Relaxed structures: I4/mmm Pt2Si(112) on P-4m2 InGaSb2(100) [zincblende (110)]

4 cells of Pt2Si(112) on 3 of InGaSb2(100), with [11-1] along [011]; the film is strained by −1.5% and −4.7% in the plane and +3.5% along its normal. The learned potential PET-MAD placed the film on the substrate, for up to three pairs of terminations. DFT then relaxed up to 6 Å on each side of the interface, with the rest of the substrate held and the rest of the film rigid, and the same atoms of each slab alone.

The strained slab of I4/mmm Pt2Si(112) alone (48 Pt and 24 Si atoms), relaxed in r2SCAN+rVV10:
72
Lattice="4.4447 6.3882 0 -8.8893 6.3882 0 0 0 24" pbc="T T F"
Si -1.582 2.078 6.722
Si -6.027 5.272 6.722
Si 0.64 5.272 6.722
Si -3.805 8.466 6.722
Pt 0.633 2.893 6.86
Pt -1.575 4.457 6.86
Pt -3.812 6.087 6.86
Pt 2.855 6.087 6.86
Pt -6.019 7.651 6.86
Pt 0.648 7.651 6.86
Pt -1.59 9.281 6.86
Pt -3.797 10.845 6.86
Si -2.692 5.274 8.847
Si -7.136 8.468 8.847
Si -0.469 8.468 8.848
Si -4.914 11.662 8.847
Pt -0.484 1.286 8.896
Pt -2.677 2.874 8.896
Pt -4.929 4.48 8.896
Pt 1.738 4.48 8.896
Pt -7.122 6.068 8.896
Pt -0.455 6.068 8.896
Pt -2.706 7.675 8.896
Pt -4.899 9.262 8.896
Si -1.577 2.084 10.941
Si -6.022 5.278 10.941
Si 0.645 5.278 10.941
Si -3.8 8.472 10.941
Pt 0.665 2.877 10.962
Pt -1.598 4.485 10.962
Pt -3.779 6.071 10.962
Pt 2.888 6.071 10.962
Pt -6.043 7.679 10.962
Pt 0.624 7.679 10.962
Pt -1.557 9.265 10.962
Pt -3.821 10.873 10.962
Pt -0.481 1.299 13.032
Pt -2.665 2.884 13.033
Pt -4.926 4.493 13.032
Pt 1.741 4.493 13.032
Si -2.684 5.284 13.047
Pt -7.109 6.078 13.033
Pt -0.442 6.078 13.033
Pt -2.704 7.687 13.032
Si -7.129 8.478 13.047
Si -0.462 8.478 13.047
Pt -4.887 9.272 13.033
Si -4.907 11.672 13.047
Pt 0.692 2.925 15.093
Pt -1.561 4.526 15.093
Pt -3.752 6.119 15.093
Pt 2.914 6.119 15.093
Pt -6.005 7.72 15.093
Pt 0.662 7.72 15.093
Pt -1.53 9.313 15.093
Pt -3.783 10.914 15.093
Si -1.547 2.125 15.187
Si -5.991 5.319 15.187
Si 0.676 5.319 15.187
Si -3.769 8.513 15.187
Pt -0.415 1.339 17.165
Pt -2.626 2.948 17.176
Pt -4.859 4.534 17.165
Pt 1.807 4.534 17.165
Si -2.633 5.34 17.245
Pt -7.07 6.142 17.176
Pt -0.404 6.142 17.176
Pt -2.637 7.728 17.165
Si -7.078 8.534 17.245
Si -0.411 8.534 17.245
Pt -4.848 9.336 17.176
Si -4.856 11.729 17.245

The interface (15 Ga, 15 In, 48 Pt, 30 Sb and 24 Si atoms), relaxed in r2SCAN+rVV10:
132
Lattice="4.4447 6.3882 0 -8.8893 6.3882 0 0 0 46.08" pbc="T T F"
Sb -2.229 4.46 6.636
Sb 2.215 4.46 6.636
Sb -2.229 10.848 6.636
In -4.452 5.939 7.387
In -0.007 5.939 7.387
In -4.452 12.327 7.387
Ga -2.217 3.246 9.018
Ga 2.228 3.246 9.018
Ga -2.217 9.634 9.018
Sb 0.003 1.752 9.078
Sb -4.441 8.14 9.078
Sb 0.003 8.14 9.078
In 0 0 11.296
Sb -2.222 4.681 11.296
Sb 2.222 4.681 11.296
In -4.445 6.388 11.296
In 0 6.388 11.296
Sb -2.222 11.069 11.296
Sb 0 1.708 13.518
Ga -2.222 3.194 13.518
Ga 2.222 3.194 13.518
Sb -4.445 8.096 13.518
Sb 0 8.096 13.518
Ga -2.222 9.582 13.518
In 0 0 15.74
Sb -2.222 4.681 15.74
Sb 2.222 4.681 15.74
In -4.445 6.388 15.74
In 0 6.388 15.74
Sb -2.222 11.069 15.74
Sb 0 1.708 17.963
Ga -2.222 3.194 17.963
Ga 2.222 3.194 17.963
Sb -4.445 8.096 17.963
Sb 0 8.096 17.963
Ga -2.222 9.582 17.963
In 0 0 20.185
Sb -2.222 4.681 20.185
Sb 2.222 4.681 20.185
In -4.445 6.388 20.185
In 0 6.388 20.185
Sb -2.222 11.069 20.185
Sb -0.061 1.745 22.348
Ga -2.252 3.245 22.443
Ga 2.195 3.173 22.397
Sb -4.42 8.135 22.39
Ga -2.158 9.557 22.374
Sb 0.036 8.048 22.478
In 4.285 6.168 24.303
Sb -6.642 4.826 24.454
In -4.365 6.421 24.591
Sb 2.075 4.543 24.677
Sb -2.217 4.638 24.757
In -0.063 6.434 24.84
Sb -0.146 1.477 26.527
Sb 0.058 8.79 26.535
Sb -4.017 8.2 26.73
Ga -6.676 9.162 26.692
Ga -2.493 10.403 26.934
Ga -1.348 3.687 27.205
Pt -3.039 2.387 28.875
Pt 1.268 3.845 28.914
Pt -5.375 3.872 28.936
Pt -0.919 5.462 28.897
Pt 3.467 6.989 28.926
Si -0.956 7.847 28.938
Pt -3.166 11.817 28.917
Pt -3.201 7.066 28.982
Pt -5.427 8.633 28.986
Si -3.166 4.745 29.11
Si -7.662 7.826 29.119
Si -5.392 11.021 29.074
Si 0.131 4.682 30.967
Pt 0.131 7.078 31.009
Si -4.297 7.841 31.036
Si 2.367 7.855 30.985
Si -2.085 11.025 30.966
Pt 0.144 2.282 31.125
Pt -2.098 3.844 31.14
Pt -4.3 5.44 31.131
Pt 2.379 5.478 31.089
Pt -6.551 7.033 31.115
Pt -2.055 8.645 31.088
Pt -4.322 10.233 31.128
Pt 1.238 3.882 33.147
Pt -0.949 5.457 33.134
Si -0.977 7.841 33.129
Si -3.194 4.643 33.173
Pt -3.217 7.053 33.164
Pt 3.451 7.063 33.163
Si -7.646 7.855 33.163
Pt -5.407 8.638 33.169
Pt 1.248 8.614 33.158
Pt -1 10.244 33.161
Si -5.418 11.053 33.155
Pt -3.175 11.835 33.16
Pt 0.158 2.259 35.23
Pt -2.104 3.867 35.23
Si 0.138 4.658 35.244
Pt -4.287 5.453 35.23
Pt 2.38 5.453 35.23
Pt -6.548 7.061 35.23
Pt 0.119 7.061 35.23
Si -4.307 7.852 35.244
Si 2.36 7.852 35.244
Pt -2.065 8.647 35.23
Pt -4.326 10.255 35.23
Si -2.085 11.046 35.244
Pt -0.961 0.706 37.291
Pt -3.153 2.299 37.291
Pt -5.406 3.901 37.291
Pt 1.261 3.901 37.291
Pt -7.597 5.494 37.291
Pt -0.93 5.494 37.291
Pt -3.183 7.095 37.291
Pt -5.375 8.688 37.291
Si -3.169 4.694 37.384
Si -7.614 7.888 37.384
Si -0.947 7.888 37.384
Si -5.391 11.082 37.384
Si -2.033 1.521 39.443
Pt 0.196 2.323 39.374
Pt -2.037 3.908 39.362
Si -6.478 4.715 39.443
Si 0.189 4.715 39.443
Pt -4.248 5.517 39.374
Pt 2.419 5.517 39.374
Pt -6.482 7.102 39.362
Pt 0.185 7.102 39.362
Si -4.256 7.909 39.443
Pt -2.026 8.711 39.374
Pt -4.26 10.296 39.362
